Relaxed point defects in Ba2Cu2S3 (C2/m)

Each is one defect in a periodic cell, named by the atoms that it adds and removes. Nearby atoms may have rearranged, and its site needn't be the most stable one. Unless it was free, the lattice is the bulk crystal's, which may come from another functional.

One interstitial Ag atom (AgBa16Cu16S24, charge +1), loosely relaxed in r2SCAN+rVV10:
57
Lattice="1.047 8.24 -6.2899 1.047 -8.24 -6.2899 -13.7196 0 0.0044" pbc="T T T"
Ba -3.036 0.011 -11.171
Cu 0.309 -0.046 -11.185
S -0.629 -2.077 -10.938
S -7.46 0.002 -10.893
S -0.479 2.044 -10.888
S -3.201 4.121 -8.204
S -3.085 -4.121 -8.143
S -3.114 -0.001 -8.055
S -10.078 2.051 -8.062
S -9.947 -2.068 -8.006
Cu -11.027 4.121 -7.86
Cu -4.003 -6.18 -7.814
Ba -0.634 -6.183 -7.82
Cu -3.998 -2.061 -7.807
Ba -0.631 -2.062 -7.819
Ba -7.53 0.009 -7.777
Cu -4.112 2.023 -7.842
Ba -0.669 2.054 -7.794
Ba -0.665 6.188 -7.793
Cu -10.842 -4.12 -7.742
Ba -7.517 -4.139 -7.739
Cu -10.874 -0.029 -7.747
Ba -7.831 4.113 -7.55
S -5.769 -6.159 -6.321
S -12.634 -4.122 -6.348
S -5.77 -2.084 -6.319
S 1.051 0.007 -6.327
S -5.843 2.077 -6.339
S 1.026 4.118 -6.32
S -5.843 6.16 -6.339
Ba -3.777 -4.129 -5.109
Ba -10.952 -6.191 -4.862
Ba -10.956 -2.051 -4.861
Ba -4.082 0.007 -4.878
Cu -0.737 0.044 -4.894
Cu -7.619 2.053 -4.863
Ba -4.102 4.107 -4.914
Cu -0.773 4.12 -4.923
Cu -7.621 6.185 -4.865
Cu -7.511 -6.218 -4.833
Cu -0.591 -4.12 -4.83
Cu -7.514 -2.021 -4.832
Ba -10.978 2.065 -4.834
Ba -10.981 6.174 -4.839
S -1.528 -2.045 -4.598
S -8.51 -0.002 -4.603
S -1.671 2.076 -4.647
S -8.427 -4.12 -4.458
S -8.523 4.119 -4.516
Ag -6.337 -4.111 -3.189
S -11.119 -2.052 -1.772
S -4.161 0.001 -1.767
S -10.999 2.067 -1.717
Cu -5.161 -2.02 -1.553
Cu -11.92 0.025 -1.456
Ba -8.577 0.01 -1.487
S 0.004 -0.005 -0.037

One interstitial Ag atom (AgBa16Cu16S24, charge -1), relaxed in r2SCAN+rVV10:
57
Lattice="1.047 8.24 -6.2899 1.047 -8.24 -6.2899 -13.7196 0 0.0044" pbc="T T T"
Cu 0.29 0 -11.234
Ba -3.048 -0.01 -11.119
S -0.6 -2.059 -10.96
S -7.413 0.015 -10.862
S -3.102 -4.119 -8.034
S -3.081 0.013 -8.03
S -3.033 4.122 -8.009
S -9.898 -2.056 -7.935
Cu -10.844 -4.12 -7.826
Ba -7.493 -4.118 -7.759
Ba -0.635 -2.026 -7.845
Ba -7.444 -0.006 -7.772
S -9.817 2.024 -7.849
Ba -0.544 2.102 -7.831
Ba -7.456 4.123 -7.776
Ba -0.558 6.152 -7.821
Cu -3.981 -6.183 -7.71
Cu -3.975 -2.052 -7.713
Cu -3.918 2.071 -7.7
Cu -3.929 6.17 -7.7
Cu -10.784 0.002 -7.643
Cu -10.718 4.111 -7.469
S 1.057 -4.116 -6.481
S -5.785 -6.171 -6.288
S -5.783 -2.068 -6.291
S -12.634 0.005 -6.296
S -5.755 2.07 -6.313
S -5.763 6.171 -6.306
S -12.596 4.123 -6.127
Cu -0.848 -4.126 -5.144
Cu -7.612 -6.171 -4.885
Cu -7.607 -2.068 -4.884
Cu -0.757 0.001 -4.944
Cu -7.554 2.057 -4.88
Cu -7.579 6.188 -4.887
S -1.728 -6.215 -4.754
Ba -10.987 -6.138 -4.777
Ba -4.093 -4.117 -4.822
Ba -10.973 -2.089 -4.785
S -1.724 -2.027 -4.753
Ba -4.093 0.008 -4.83
Ba -10.903 2.032 -4.757
Ba -4.051 4.122 -4.837
Cu -0.707 4.12 -4.811
Ba -10.908 6.211 -4.759
S -1.648 2.06 -4.673
S -8.497 -4.119 -4.587
S -8.448 -0.008 -4.57
S -8.439 4.119 -4.564
Ag -13.144 -4.075 -3.173
S -4.137 -0.01 -1.741
S -10.868 -2.028 -1.56
Ba -1.684 2.03 -1.558
S -10.945 2.057 -1.643
Ba -8.495 0.003 -1.482
Cu -11.831 -0.002 -1.353
S -13.681 0.004 -0.005

One interstitial Ag atom (AgBa16Cu16S24, atomic moments summing to 0.6 μB), relaxed in r2SCAN+rVV10:
57
Lattice="1.047 8.24 -6.2899 1.047 -8.24 -6.2899 -13.7196 0 0.0044" pbc="T T T"
Cu 0.299 0.001 -11.224
Ba -3.048 -0.009 -11.107
S -0.654 2.032 -10.979
S -0.583 -2.062 -10.933
S -7.417 0.015 -10.883
S -3.03 -4.119 -7.979
S -9.917 -2.06 -7.962
S -3.074 0.017 -8.006
S -3.098 4.121 -7.992
S -9.846 2.038 -7.925
Ba -0.598 -6.208 -7.837
Ba -7.49 -4.119 -7.793
Ba -0.599 -2.028 -7.834
Ba -7.448 -0.007 -7.782
Ba -0.622 2.083 -7.798
Ba -7.408 4.123 -7.807
Ba -0.644 6.173 -7.778
Cu -3.92 -6.176 -7.694
Cu -10.848 -4.121 -7.749
Cu -3.917 -2.059 -7.698
Cu -10.79 0.009 -7.684
Cu -3.988 2.061 -7.701
Cu -3.994 6.18 -7.698
Cu -10.663 4.106 -7.458
S -12.65 -4.115 -6.355
S -5.764 -6.174 -6.324
S -5.759 -2.067 -6.329
S -12.633 0.007 -6.31
S -5.78 2.066 -6.275
S -5.783 6.174 -6.273
S -12.616 4.124 -6.229
Cu -0.89 -4.131 -5.121
Cu -7.555 -6.178 -4.887
Cu -7.54 -2.061 -4.891
Cu -0.746 -0.002 -4.934
Cu -7.617 2.066 -4.893
Cu -7.615 6.179 -4.888
Ba -10.92 -6.165 -4.815
Ba -4.136 -4.118 -4.797
Ba -10.893 -2.058 -4.837
Ba -4.089 0.002 -4.819
Ba -10.948 2.027 -4.766
Ba -4.055 4.123 -4.811
Cu -0.692 4.12 -4.832
Ba -10.947 6.217 -4.771
S -1.687 -2.04 -4.678
S -8.445 -4.118 -4.613
S -8.45 -0.012 -4.59
S -1.628 2.062 -4.648
S -8.515 4.123 -4.625
Ag -13.13 -4.029 -3.164
S -4.13 -0.013 -1.718
S -10.966 2.056 -1.664
S -10.91 -2.052 -1.648
Ba -8.502 -0.001 -1.487
Cu -11.838 -0.016 -1.387
S -13.681 0.004 -0.014
